Relaxed structures: VSi2 on AlGaSb2(110)

The contact is strained to fit the semiconductor's face, in one or more orientations, and the learned potential PET-MAD chose the terminations. DFT then relaxed each cell, with the semiconductor's middle held.

A periodic cell with two interfaces (Al14Ga12Sb26Si40V22), relaxed in r2SCAN:
114
Lattice="4.3582 6.1521 0 -4.3582 6.1521 0 1.983 -0.0287 41.8228" pbc="T T T"
Ga 0 6.152 1.09
Ga 4.358 6.152 1.09
Sb -2.179 7.684 1.09
Sb 2.179 7.684 1.09
Al 2.179 3.076 3.269
Sb 0 4.62 3.269
Al 2.179 9.228 3.269
Sb 0 10.772 3.269
Ga 0 6.152 5.448
Ga 4.358 6.152 5.448
Sb -2.179 7.684 5.448
Sb 2.179 7.684 5.448
Al 2.183 3.053 7.645
Sb 0.004 4.59 7.596
Al 2.183 9.205 7.645
Sb 0.004 10.742 7.596
Ga 0.016 6.168 9.715
Ga 4.374 6.168 9.715
Sb -2.158 7.7 9.859
Sb 2.2 7.7 9.86
Sb -0.131 4.79 12.039
Sb -0.131 10.942 12.039
Al 2.241 2.57 12.37
Al 2.241 8.722 12.371
Si 0.95 0.71 13.308
Si 0.949 6.862 13.308
V -0.022 2.833 13.944
V -2.298 4.788 13.902
V 2.06 4.788 13.902
V -0.022 8.986 13.944
Si -1.208 6.9 14.497
Si 3.15 6.9 14.496
Si 2.144 2.779 15.196
Si -0.149 4.852 15.22
Si 2.144 8.931 15.196
Si -0.149 11.004 15.22
V 0.992 0.729 15.856
V 0.992 6.881 15.856
Si -0.095 2.794 16.508
Si -2.272 4.822 16.506
Si 2.087 4.822 16.506
Si -0.095 8.947 16.508
Si -1.183 6.884 17.119
Si 3.175 6.884 17.119
V 2.091 2.79 17.846
V -0.099 4.825 17.846
V 4.259 4.825 17.846
V 2.091 8.942 17.846
Si 0.996 0.73 18.54
Si 0.996 6.882 18.54
Si -0.075 2.789 19.177
Si -2.291 4.824 19.177
Si 2.067 4.824 19.177
Si -0.075 8.941 19.177
V -1.182 6.881 19.827
V 3.176 6.881 19.827
Si 2.069 2.789 20.476
Si -0.074 4.824 20.478
Si 4.285 4.824 20.478
Si 2.069 8.941 20.476
Si 0.998 0.729 21.114
Si 0.998 6.882 21.114
V -0.098 2.789 21.808
V -2.266 4.824 21.808
V 2.092 4.824 21.808
V -0.098 8.941 21.808
Si -1.181 6.882 22.534
Si 3.177 6.882 22.534
Si 2.088 2.792 23.145
Si -0.094 4.819 23.148
Si 4.264 4.819 23.148
Si 2.088 8.944 23.145
V 1.001 0.726 23.797
V 1.001 6.878 23.797
Si -2.217 4.849 24.434
Si 2.141 4.849 24.434
Si -0.153 2.775 24.456
Si -0.153 8.927 24.456
Si -1.158 6.897 25.157
Si 3.201 6.897 25.157
V 2.013 2.829 25.708
V 2.013 8.981 25.708
V -0.069 4.784 25.751
V 4.289 4.784 25.75
Si 1.042 0.705 26.343
Si 1.042 6.858 26.343
Al -0.252 2.561 27.279
Al -0.252 8.713 27.279
Sb 2.121 4.785 27.61
Sb 2.121 10.937 27.61
Sb -0.21 7.689 29.786
Sb 4.148 7.689 29.787
Ga -2.384 6.159 29.934
Ga 1.974 6.159 29.934
Al -0.197 3.042 31.997
Al -0.197 9.194 31.996
Sb 1.981 4.578 32.051
Sb 1.981 10.73 32.051
Ga -2.376 6.127 34.207
Ga 1.982 6.127 34.207
Sb -0.197 7.662 34.184
Sb 4.161 7.662 34.184
Al -0.196 3.047 36.375
Sb 1.983 4.592 36.375
Al -0.196 9.2 36.375
Sb 1.983 10.744 36.375
Ga -2.375 6.123 38.554
Ga 1.983 6.123 38.554
Sb -0.196 7.655 38.554
Sb 4.162 7.655 38.554
Al -0.196 3.047 40.733
Sb 1.983 4.592 40.733
Al -0.196 9.2 40.733
Sb 1.983 10.744 40.733

A periodic cell with two interfaces (Al22Ga19Sb39Si58V33), relaxed in r2SCAN:
171
Lattice="4.3582 6.1521 0 -8.7165 6.1521 0 -2.4235 5.6747 42.0576" pbc="T T T"
Ga -4.358 6.152 1.09
Ga 0 6.152 1.09
Sb -6.537 7.684 1.09
Sb -2.179 7.684 1.09
Sb 2.179 7.684 1.09
Ga -4.358 12.304 1.09
Al -2.179 3.076 3.269
Sb -4.358 4.62 3.269
Sb 0 4.62 3.269
Al -6.537 9.228 3.269
Al -2.179 9.228 3.269
Sb -4.358 10.772 3.269
Ga -4.358 6.152 5.448
Ga 0 6.152 5.448
Sb -6.537 7.684 5.448
Sb -2.179 7.684 5.448
Sb 2.179 7.684 5.448
Ga -4.358 12.304 5.448
Al -2.078 3.212 7.496
Sb -4.398 4.483 7.5
Sb -4.402 10.737 7.616
Sb 0.094 4.722 7.67
Al -2.264 9.15 7.696
Al -6.556 9.169 7.679
Ga -4.358 5.975 9.622
Ga 0.134 6.497 9.692
Sb 2.315 8.05 9.744
Ga -4.472 12.332 9.729
Sb -6.528 7.53 9.835
Sb -2.271 7.63 9.944
Sb -4.529 4.437 11.917
Sb -4.898 10.96 12.079
Al -2.019 2.881 12.339
Sb 0.925 6.063 12.251
Al -6.206 8.181 12.42
Al -3.343 7.29 12.462
Al -2.528 10.659 13.181
Si -8.492 8.655 13.295
Si -1.227 6.595 13.451
V -2.838 4.941 14.014
V -5.279 6.288 14.036
V 0.397 8.293 13.998
V -6.835 10.355 13.986
V -5.743 13.05 13.96
V -4.303 9.004 14.075
Si -3.335 12.762 14.498
Si -0.479 4.521 14.603
Si -1.947 8.645 14.616
Si 2.299 9.019 15.225
Si 1.107 6.202 15.301
Si -3.471 6.998 15.329
Si -6.173 8.27 15.288
Si -0.355 10.311 15.27
Si -4.933 11.105 15.277
V -8.474 8.643 15.92
V -2.641 10.703 15.917
V -1.182 6.595 15.976
Si -2.77 4.862 16.585
Si -5.419 6.276 16.592
Si 0.393 8.328 16.58
Si -4.239 8.987 16.602
Si -6.871 10.36 16.581
Si -5.685 13.083 16.575
Si -0.463 4.537 17.209
Si -1.919 8.656 17.215
Si -3.375 12.753 17.176
V 1.118 6.256 17.927
V -3.498 6.94 17.946
V -6.154 8.307 17.94
V 2.304 8.987 17.93
V -0.335 10.358 17.935
V -4.954 11.045 17.928
Si -1.189 6.595 18.63
Si -8.46 8.647 18.623
Si -2.645 10.704 18.618
Si -2.776 4.903 19.264
Si -5.419 6.238 19.261
Si 0.393 8.291 19.26
Si -4.23 9.01 19.26
Si -6.873 10.342 19.257
Si -5.684 13.108 19.255
V -0.465 4.545 19.913
V -1.92 8.647 19.908
V -3.372 12.752 19.902
Si 1.105 6.279 20.561
Si -3.493 6.918 20.567
Si -6.156 8.329 20.566
Si 2.321 8.965 20.563
Si -0.348 10.377 20.565
Si -4.945 11.024 20.563
Si -1.196 6.599 21.2
Si -8.453 8.644 21.199
Si -2.648 10.703 21.191
V -2.775 4.877 21.904
V -5.428 6.258 21.891
V 0.385 8.314 21.895
V -4.219 8.989 21.89
V -6.878 10.368 21.894
V -5.678 13.085 21.892
Si -0.465 4.546 22.618
Si -1.921 8.647 22.636
Si -3.371 12.752 22.637
Si -3.518 6.95 23.239
Si -6.129 8.305 23.237
Si 2.306 8.971 23.242
Si -0.342 10.345 23.24
Si -4.952 11.044 23.235
Si -7.597 12.43 23.234
V -1.202 6.605 23.878
V -8.44 8.637 23.888
V -2.657 10.694 23.857
Si -2.735 4.82 24.509
Si -5.479 6.274 24.532
Si -6.914 10.427 24.507
Si 0.342 8.355 24.609
Si -4.175 8.955 24.602
Si -5.635 13.045 24.584
Si -9.186 10.719 25.188
Si -1.934 8.707 25.258
Si -3.384 12.684 25.307
V -3.496 6.823 25.78
V -6.18 8.419 25.773
V 2.314 8.955 25.83
V -7.585 12.447 25.812
V -0.286 10.432 25.91
V -4.995 10.949 25.857
Si -1.189 6.634 26.446
Si -8.462 8.733 26.467
Ga -1.37 12.575 27.147
Al -5.529 13.108 27.38
Al 0.394 8.231 27.534
Al -4.279 8.64 27.586
Sb -2.628 4.769 27.664
Sb -6.904 10.499 27.743
Sb -2.191 10.235 27.998
Sb -0.139 7.277 30.037
Sb -4.65 13.248 29.963
Ga -2.424 5.865 30.122
Sb -4.574 7.436 30.064
Ga -2.351 11.914 30.108
Ga -6.811 11.71 30.268
Al -0.215 8.795 32.236
Sb 1.951 10.35 32.211
Al -4.684 14.829 32.163
Al -4.559 8.814 32.322
Sb -2.377 10.357 32.276
Sb -6.84 10.171 32.367
Ga -2.397 5.675 34.43
Sb -4.574 7.207 34.447
Sb -0.236 7.234 34.414
Sb -4.628 13.351 34.403
Ga -6.807 11.825 34.451
Ga -2.416 11.855 34.452
Al -4.603 8.751 36.61
Al -0.244 8.751 36.61
Sb -6.782 10.295 36.61
Sb -2.423 10.295 36.61
Al -4.603 14.903 36.61
Sb -6.782 16.447 36.61
Ga -2.424 5.675 38.789
Sb -4.603 7.207 38.789
Ga -6.782 11.827 38.789
Ga -2.423 11.827 38.789
Sb -8.961 13.359 38.789
Sb -4.603 13.359 38.789
Al -4.603 8.751 40.968
Al -0.244 8.751 40.968
Sb -6.782 10.295 40.968
Sb -2.423 10.295 40.968
Al -4.603 14.903 40.968
Sb -6.782 16.447 40.968
